Relaxed structures: amorphous Al58Zr31La11 oxide

A learned potential made each cell by melting and quenching, and DFT then relaxed it at 0 K.

A cell of the glass, with its volume free (Al22La4O63Zr12), relaxed in r2SCAN+rVV10:
101
Lattice="10.8296 0 0 0 10.8296 0 0 0 10.8296" pbc="T T T"
Al 7.701 6.443 0.048
O 1.144 5.902 0.057
Zr 5.803 9.237 0.16
La 6.911 2.93 0.406
O 0.396 3.166 0.431
Al 9.234 9.678 0.499
La 2.871 3.856 0.619
Al 4.252 1.159 0.651
O 10.134 8.149 0.815
Zr 10.194 5.242 0.941
O 2.089 9.637 0.908
Zr 1.222 7.778 1.013
O 10.48 0.035 1.071
O 5.85 0.473 1.166
O 8.243 1.292 1.597
O 9.086 3.734 1.643
O 8.429 6.208 1.626
O 4.986 8.229 1.563
O 7.853 9.521 1.674
O 3.397 1.829 2.028
Zr 10.111 1.897 1.95
Al 1.1 10.447 2.094
Al 7.047 0.118 2.43
O 2.62 7.343 2.484
O 0.332 6.059 2.558
O 2.996 4.573 2.783
O 0.998 1.181 2.904
O 6.629 3.629 2.857
O 0.469 9.088 3.08
Al 8.31 3.874 3.245
Al 1.985 5.903 3.24
La 9.133 7.703 3.336
Zr 4.105 8.633 3.297
O 2.731 10.275 3.408
O 5.633 9.919 3.507
Al 2.869 1.235 3.604
O 9.364 2.493 3.813
O 7.27 0.786 4.08
La 4.857 4.09 4.259
O 8.722 5.113 4.369
O 4.425 1.585 4.466
O 4.634 7.072 4.578
O 9.888 10.53 4.824
Zr 1.004 10.112 4.875
O 2.109 5.972 4.979
O 7.613 7.733 5.119
O 1.835 1.205 5.248
Zr 5.633 0.195 5.271
Zr 8.792 1.232 5.329
O 10.248 7.318 5.537
O 2.565 8.65 5.465
O 6.34 5.384 5.815
Al 3.29 7.013 5.824
O 0.433 3.832 5.912
Al 7.972 4.774 5.912
Al 6.051 7.255 5.9
O 3.34 3.508 6
Al 1.754 2.734 6.138
O 5.391 9.196 6.2
Zr 0.479 5.772 6.253
O 8.204 3.112 6.457
Al 8.684 7.523 6.52
O 7.197 0.608 6.592
O 0.668 9.752 6.936
O 9.007 5.69 7.104
O 4.563 7.015 7.108
Al 2.036 8.747 7.176
O 2.013 6.983 7.318
O 9.692 1.035 7.388
O 4.79 1.261 7.374
Al 3.973 2.812 7.518
O 7.025 7.51 7.637
O 9.14 8.852 7.551
O 2.108 2.533 7.94
Al 5 8.763 7.93
Al 8.592 2.289 7.979
Al 6.287 0.772 8.118
O 3.323 9.509 8.052
Al 10.118 10.256 8.092
O 5.02 4.021 8.163
O 0.496 5.447 8.343
Al 9.679 4.99 8.601
Al 7.797 8.848 8.736
O 6.308 9.93 8.724
O 9.724 3.265 8.907
Zr 5.121 5.839 8.869
O 7.275 1.876 9.041
O 0.587 0.109 9.18
Al 1.781 6.406 9.165
Zr 0.77 2.069 9.404
O 3.278 5.554 9.559
O 4.934 7.947 9.554
O 8.969 10.052 9.612
O 1.636 8.129 9.715
Zr 2.412 10.137 9.794
O 9.114 5.719 10.048
O 7.492 8.075 10.331
O 2.364 1.444 10.411
O 6.407 5.373 10.409
O 4.257 10.558 10.395
O 4.74 2.712 10.782

A cell of the glass, with its volume free (Al22La4O63Zr12), relaxed in r2SCAN+rVV10:
101
Lattice="10.6691 0 0 0 10.6691 0 0 0 10.6691" pbc="T T T"
O 0.488 4.615 0.063
O 8.531 8.474 0.087
Al 2.186 4.915 0.205
Zr 10.271 9.475 0.447
O 9.164 2.669 0.476
O 4.465 0.633 0.585
La 0.862 2.303 0.626
La 9.531 6.119 0.671
O 7.084 0.932 0.766
Al 2.907 10.176 1.098
O 2.522 6.405 1.235
O 4.798 4.655 1.405
O 7.291 5.313 1.515
Zr 4.099 2.62 1.557
O 9.684 0.125 1.9
O 2.525 1.189 2.002
O 2.4 3.982 1.999
O 1.534 9.206 1.957
Zr 5.908 0.066 2.107
Zr 8.603 1.841 2.196
O 9.824 8.169 2.334
O 4.155 9.575 2.455
Al 3.484 5.505 2.58
O 0.081 5.818 2.602
O 4.863 6.688 2.651
O 6.687 8.853 2.735
Al 5.998 5.289 2.811
O 10.572 2.536 2.921
O 5.201 1.751 2.998
Zr 1.072 7.547 3.213
Al 5.063 8.272 3.156
O 7.527 0.483 3.432
Zr 8.64 9.298 3.44
O 7.808 3.232 3.466
Zr 0.844 4.227 3.577
O 4.614 4.491 3.859
O 2.285 5.944 3.871
La 1.551 0.681 4.065
O 7.124 5.857 4.132
O 10.034 10.311 4.516
Al 8.224 4.506 4.584
O 2.158 3.268 4.777
O 2.132 8.831 4.837
O 5.142 8.101 4.94
O 9.948 4.731 4.953
O 0.018 7.41 4.997
La 6.442 1.891 5.19
O 7.98 8.251 5.243
Al 3.655 4.093 5.313
Al 6.612 7.117 5.275
O 3.328 0.469 5.511
O 7.407 3.867 6.006
Al 9.54 0.105 6.122
Al 10.65 5.927 6.143
Zr 3.806 9.251 6.146
O 4.541 2.842 6.196
Al 0.981 8.494 6.213
O 7.86 0.277 6.405
O 10.658 1.318 6.576
O 3.524 5.396 6.627
O 6.403 6.275 6.807
Al 8.785 8.112 6.828
O 5.274 10.53 6.806
O 10.148 9.266 6.933
Al 3.788 1.447 6.982
O 9.184 6.399 7.041
O 0.947 4.551 7.072
O 1.193 6.993 7.076
O 2.075 9.549 7.349
Al 0.511 2.858 7.404
O 2.163 1.874 7.6
Al 4.844 6.136 7.575
O 9.38 3.42 7.712
Zr 7.946 4.841 7.717
Al 2.115 5.701 7.71
O 4.302 7.846 7.815
Al 6.79 10.316 7.786
O 7.599 8.676 7.996
Zr 1.006 0.271 8.478
O 4.528 1.595 8.617
O 7.137 1.131 8.728
O 4.991 4.79 8.742
O 0.278 2.189 9.064
Al 4.327 3.204 9.225
Zr 8.812 2.106 9.251
O 9.806 0.034 9.443
O 7.485 3.76 9.366
O 2.517 6.037 9.4
O 7.879 6.169 9.438
O 5.818 9.841 9.4
Al 4.701 8.498 9.451
Al 7.376 7.903 9.603
Al 5.765 1.007 9.95
O 5.754 7.21 10.053
O 2.94 3.394 10.275
O 1.579 0.019 10.414
O 0.508 7.792 10.394
Zr 6.278 5.023 10.496
Al 2.195 7.458 10.518
O 3.337 8.776 10.49
O 5.479 2.856 10.575

A cell of the glass, with its volume free (Al22La4O61Zr11), relaxed in r2SCAN+rVV10:
98
Lattice="10.4809 0 0 0 10.4809 0 0 0 10.4809" pbc="T T T"
Al 9.137 10.138 0.125
Al 6.805 1.766 0.236
Al 1.316 0.849 0.31
O 4.804 4.986 0.287
O 8.397 8.57 0.31
Zr 4.494 9.928 0.309
O 0.417 6.778 0.391
O 2.99 8.219 0.371
O 0.341 2.202 0.8
O 0.29 9.94 0.766
O 8.359 0.905 1.122
O 9.332 4.479 1.136
O 5.814 0.581 1.152
La 1.528 4.291 1.242
Al 9.161 2.581 1.33
O 2.704 0.41 1.356
Al 5.096 3.613 1.362
Zr 8.891 6.53 1.479
Zr 1.227 8.358 1.495
O 6.762 3.016 1.593
La 4.971 6.854 1.554
O 3.575 2.991 1.916
O 4.813 9.052 2.291
O 7.149 7.204 2.353
O 9.988 7.892 2.585
Al 2.869 1.631 2.711
O 2.934 5.859 2.659
La 7.268 9.718 2.707
O 5.478 4.689 2.912
O 8.966 2.878 3.13
Al 7.083 3.626 3.238
O 0.404 5.429 3.252
O 2.153 8.309 3.311
O 1.387 2.19 3.4
O 8.031 5.195 3.543
Al 9.601 4.424 3.885
Al 4.096 5.341 3.943
O 3.808 0.883 4.025
Al 1.563 6.634 4.009
O 9.438 10.137 3.962
Zr 4.017 9.314 4.091
Al 6.999 6.575 4.224
O 5.092 6.976 4.298
Al 9.631 8.423 4.267
O 6.44 2.498 4.423
O 8.016 7.943 4.668
O 5.96 9.802 4.657
La 10.432 1.473 4.908
O 3.909 3.858 5
O 2.755 6.059 5.172
O 0.343 7.474 5.172
Zr 4.876 2.1 5.457
O 9.755 3.897 5.499
O 6.583 5.721 5.787
O 3.573 8.724 5.952
Al 2.918 4.68 6.209
Al 6.645 9.977 6.275
O 2.36 0.894 6.534
O 8.221 0.313 6.62
Zr 4.992 7.126 6.652
O 5.445 0.685 6.796
O 0.478 9.534 6.782
O 1.573 3.918 6.91
Al 0.159 7.687 6.975
Al 10.256 4.254 7.17
Al 6.956 4.794 7.216
O 6.432 8.506 7.211
O 6.458 3.069 7.277
O 4.035 5.383 7.359
O 10.208 2.306 7.496
O 0.102 6.011 7.457
O 3.938 2.668 7.585
Zr 2.58 9.674 7.567
Al 9.435 9.883 7.58
O 8.529 4.312 7.927
O 9.054 8.19 7.864
Zr 8.185 2.044 8.042
Zr 1.798 2.174 8.028
O 3.997 8.037 8.231
O 6.288 6.095 8.271
Al 5.165 1.512 8.41
O 1.416 7.845 8.455
O 4.034 0.185 8.956
O 9.261 0.321 9.022
O 1.532 0.441 9.09
O 6.761 0.932 9.073
Zr 4.033 4.203 9.094
Al 0.74 6.095 9.143
Zr 7.293 7.726 9.057
O 0.14 4.447 9.349
Al 2.906 7.369 9.323
O 2.495 5.71 9.587
O 2.507 3.065 9.725
Al 8.912 4.483 9.781
O 5.262 2.665 9.963
O 8.268 2.826 10.014
O 8.18 6.096 10.056
O 5.762 8.376 10.251

A cell of the glass, with its volume free (Al22La4O63Zr12), relaxed in r2SCAN+rVV10:
101
Lattice="10.5355 0 0 0 10.5355 0 0 0 10.5355" pbc="T T T"
O 2.546 1.153 0.123
O 8.829 7.209 0.117
Al 9.721 9.792 0.115
O 0.016 0.882 0.284
La 4.889 1.888 0.407
O 6.494 5.62 0.39
La 8.767 2.445 0.664
Al 7.566 8.207 0.927
Al 0.117 7.153 1.124
Al 8.251 5.717 1.297
O 7.946 9.899 1.276
O 2.012 4.247 1.434
Al 4.979 5.497 1.378
O 4.504 9.952 1.41
O 10.204 8.793 1.562
Zr 1.543 1.446 1.826
Zr 3.017 8.536 1.918
O 4.863 3.847 1.952
O 9.906 5.849 2.041
O 6.833 1.795 2.107
O 1.619 7.078 2.226
O 7.882 4.274 2.278
O 4.448 6.911 2.27
O 7.472 7.115 2.328
O 0.149 2.862 2.415
O 1.682 10.079 2.446
O 3.305 1.915 2.88
O 9.75 0.634 2.952
Zr 0.858 4.882 3.028
Al 10.501 9.57 3.128
Zr 7.619 0.241 3.188
Al 3.997 3.68 3.541
Zr 6.812 3.463 3.637
Al 9.956 2.187 4.02
O 5.322 5.104 4.031
Al 4.595 6.747 4
Al 7.677 7.538 4.013
O 3.544 8.514 4.016
O 8.63 9.029 4.033
O 5.668 10.494 4.003
Al 4.257 1.09 4.144
O 2.515 4.341 4.181
O 8.144 1.919 4.357
O 10.085 3.971 4.427
O 5.085 2.586 4.518
O 5.98 7.762 4.637
O 0.75 8.992 4.6
O 0.94 6.409 5.045
O 8.696 6.489 5.021
Al 2.13 7.788 5.008
Al 4.898 9.266 5.032
O 0.638 1.463 5.073
O 3.392 0.192 5.392
O 3.508 6.607 5.426
O 7.517 4.177 5.506
Al 9.166 4.859 5.607
Zr 9.871 8.026 6.071
Zr 1.417 0.108 6.241
Zr 2.206 5.073 6.212
O 4.12 4.377 6.603
La 5.984 5.932 6.577
O 1.868 8.47 6.65
O 5.269 9.556 6.703
O 10.015 9.946 6.662
O 10.372 4.654 6.941
O 7.944 8.058 6.899
La 6.87 2.47 7.095
O 1.956 3.13 7.066
O 7.517 0.339 7.15
O 4.632 1.772 7.47
Al 4.291 0.094 7.683
O 9.11 2.341 7.749
Al 3.617 3.136 7.719
Al 9.226 0.525 7.811
Al 0.286 2.962 7.762
O 10.398 7.308 7.868
O 0.588 1.137 8.089
O 8.028 5.207 8.056
O 2.302 5.969 8.123
Zr 6.894 9.154 8.09
O 5.422 7.549 8.173
O 2.645 10.29 8.185
O 5.641 4.965 8.647
Zr 1.817 7.934 8.652
Zr 9.845 5.594 8.844
O 8.647 10.062 9.233
O 5.249 10.408 9.208
O 0.503 3.897 9.303
Al 1.448 0.402 9.477
O 3.484 3.327 9.45
Al 7.119 4.527 9.51
Al 5.383 6.494 9.568
O 6.861 2.772 9.735
O 0.676 9.308 9.669
Zr 2.282 4.797 10.09
O 0.875 6.521 10.175
O 3.211 8.393 10.285
O 8.732 4.627 10.409
O 6.158 8.14 10.405
Al 4.764 9.235 10.385
O 3.99 5.893 10.499

A cell of the glass, with its volume free (Al21La5O61Zr11), relaxed in r2SCAN+rVV10:
98
Lattice="10.6291 0 0 0 10.6291 0 0 0 10.6291" pbc="T T T"
O 8.234 2.216 0.104
O 6.604 4.817 0.199
O 4.822 9.481 0.232
O 9.85 9.02 0.385
O 9.98 4.382 0.592
O 3.474 6.605 0.841
O 3.661 1.737 0.921
Al 4.69 7.827 1.013
Al 0.815 9.055 1.079
Al 3.718 4.964 1.248
Al 9.212 2.924 1.351
La 7.7 9.329 1.401
Zr 3.592 10.518 1.56
O 0.11 2.074 1.677
O 2.059 4.619 1.842
Zr 10.621 5.939 1.826
O 6.183 7.313 1.818
Zr 7.009 5.501 2.123
O 5.921 0.177 2.203
O 1.058 7.628 2.156
O 1.435 10.206 2.315
O 4.978 4.536 2.443
O 8.826 6.718 2.377
O 3.719 8.58 2.444
O 8.182 3.575 2.624
O 9.319 0.045 2.936
Al 0.275 0.793 2.868
O 3.657 0.525 3.522
Al 1.816 4.529 3.578
O 0.103 4.866 3.604
Al 5.432 0.65 3.783
Zr 2.315 8.069 3.791
Al 4.69 3.751 4.008
O 2.936 3.278 4.129
O 7.313 5.46 4.111
O 0.965 1.352 4.407
O 5.469 2.277 4.432
O 7.79 8.957 4.376
Al 2.685 1.552 4.536
O 2.436 5.947 4.487
Zr 8.736 6.983 4.536
Al 8.664 10.537 4.545
Zr 8.242 3.568 4.787
O 10.593 7.626 4.846
O 7.811 1.405 4.964
O 4.006 7.848 5.1
O 4.957 4.944 5.23
O 2.021 9.32 5.319
O 5.645 10.28 5.256
Al 3.817 6.207 5.634
O 9.927 10.3 5.74
O 9.869 2.934 5.807
O 9.034 5.342 5.896
Al 6.853 8.963 5.982
O 3.371 1.006 6.056
O 6.888 3.569 6.249
Zr 3.902 9.575 6.325
O 7.877 7.51 6.373
Zr 0.18 1.351 6.543
Zr 6.33 1.519 6.61
Zr 0.414 8.671 6.615
La 0.588 4.826 6.74
O 1.694 2.713 6.962
Al 5.448 4.545 6.971
O 7.513 10.282 6.993
O 5.555 8.421 7.073
O 3.965 5.671 7.301
Al 8.177 6.031 7.29
O 1.406 7.084 7.255
Al 3.259 2.033 7.495
O 4.723 2.997 7.535
O 1.225 10.358 7.58
O 5.031 0.336 7.864
O 6.671 5.482 8.047
O 9.581 1.052 8.295
O 9.7 8.836 8.288
O 3.406 9.039 8.297
O 7.063 2.088 8.409
O 9.505 6.242 8.405
Al 8.605 10.209 8.371
O 9.631 3.727 8.609
Zr 5.608 9.297 8.921
O 2.78 1.323 9.037
Al 8.664 2.38 9.033
Al 2.297 10.256 8.963
O 1.336 4.722 9.075
La 2.866 6.58 9.126
Al 10.272 5.083 9.566
Al 6.605 6.196 9.711
Al 9.544 7.718 9.688
O 7.393 9.989 9.664
O 5.241 7.302 9.759
O 7.902 7.276 10.169
La 5.632 2.587 10.279
O 3.835 4.135 10.342
O 0.183 6.65 10.454
La 1.777 2.87 10.566
O 2.038 9.634 10.572

A cell of the glass, with its volume free (Al22La4O63Zr12), relaxed in r2SCAN+rVV10:
101
Lattice="10.8275 0 0 0 10.8275 0 0 0 10.8275" pbc="T T T"
O 6.021 9.614 0.436
Zr 1.867 7.035 0.525
O 0.742 1.215 0.64
O 5.231 3.401 0.625
O 3.542 0.045 0.663
O 9.103 3.241 0.664
O 6.607 6.814 0.86
O 0.165 7.839 0.93
Al 9.459 10.345 1.066
Zr 7.152 2.576 1.167
O 8.421 8.823 1.312
O 8.25 0.731 1.52
O 2.91 5.527 1.485
Al 4.15 4.223 1.691
O 0.413 4.163 1.863
O 2.923 8.345 1.91
Al 9.645 7.597 1.987
Al 9.331 4.242 2.128
O 9.007 5.994 2.07
Al 3.31 10.042 2.201
Zr 6.719 10.414 2.286
O 7.421 4.145 2.422
O 10.442 10.267 2.496
O 6.092 1.526 2.641
O 3.012 3.274 2.693
Zr 6.867 6.117 2.673
La 0.549 1.639 2.885
O 4.988 5.21 2.871
Al 1.704 4.557 2.998
O 4.845 10.111 2.951
Zr 3.705 6.849 3.283
O 2.549 0.283 3.371
O 5.497 7.664 3.403
O 1.552 6.255 3.499
O 9.566 3.142 3.554
O 9.938 7.861 3.696
O 7.045 9.544 4.08
Al 10.488 9.532 4.108
La 4.337 2.054 4.342
Al 5.268 9.218 4.45
O 1.25 3.727 4.578
O 7.601 6.843 4.581
Al 0.413 6.952 4.696
O 3.615 8.612 4.837
O 1.098 8.711 4.751
O 0.313 0.273 4.884
Al 10.287 3.812 4.955
O 10.106 5.559 5.21
O 3.681 6.142 5.181
Al 7.933 8.506 5.306
Zr 2.284 10.353 5.32
O 9.211 9.73 5.359
O 6.339 4.304 5.482
O 4.869 10.791 5.467
O 7.745 1.235 5.709
O 2.459 1.441 5.92
Al 7.16 2.855 6.065
O 10.697 2.471 6.18
Zr 8.148 5.734 6.169
Al 2.91 7.588 6.189
Zr 9.658 0.606 6.335
Al 1.8 3.093 6.266
O 8.676 3.697 6.314
O 3.52 3.645 6.371
O 1.288 6.783 6.364
O 6.53 8.915 6.54
Zr 4.747 5.177 6.612
O 8.652 7.631 6.834
Zr 6.23 0.144 6.977
O 2.444 9.18 7.041
O 5.937 2.219 7.162
O 6.582 6.173 7.404
O 3.925 6.972 7.461
Al 10.004 3.534 7.566
O 0.944 4.06 7.643
O 10.723 10.426 7.757
Al 7.085 7.81 7.924
O 8.2 10.77 7.986
O 9.516 5.22 8.092
Zr 0.394 6.207 8.093
Al 1.28 9.47 8.283
O 5.029 10.801 8.614
O 9.634 2.275 8.704
O 4.626 4.95 8.799
O 0.13 8.194 8.772
Al 9.48 9.391 8.775
Al 4.493 6.68 9.07
La 4.77 2.654 9.247
O 5.751 7.951 9.266
O 8.15 8.321 9.322
Al 8.515 1.105 9.394
O 2.23 10.151 9.557
O 2.554 2.264 9.822
O 1.191 5.742 9.887
O 7.052 1.82 10.03
Zr 4.359 9.558 9.994
O 3.361 7.655 10.057
O 9.472 10.579 10.16
La 0.452 3.391 10.395
Al 2.161 0.749 10.583
Al 7.103 8.222 10.796
